Relaxed crystal structures

Fe2BeB2 (Cmmm), relaxed in r2SCAN:
{"group": "Cmmm", "cell": {"a": 2.906, "b": 10.053, "c": 2.761}, "sites": [["Be", "2a", 0, 0, 0], ["Fe", "4j", 0, 0.3636, 0.5], ["B", "4i", 0, 0.2007, 0]]}

Fe2AlB2 (Cmmm), relaxed in PBE:
{"group": "Cmmm", "cell": {"a": 2.913, "b": 11.025, "c": 2.851}, "sites": [["Al", "2a", 0, 0, 0], ["Fe", "4j", 0, 0.3535, 0.5], ["B", "4i", 0, 0.2063, 0]]}

Fe2AlB2 (P4/mbm), relaxed in PBE:
{"group": "P4/mbm", "cell": {"a": 5.584, "c": 2.862}, "sites": [["Al", "2a", 0, 0, 0], ["Fe", "4h", 0.1726, 0.6726, 0.5], ["B", "4g", 0.3879, 0.8879, 0]]}
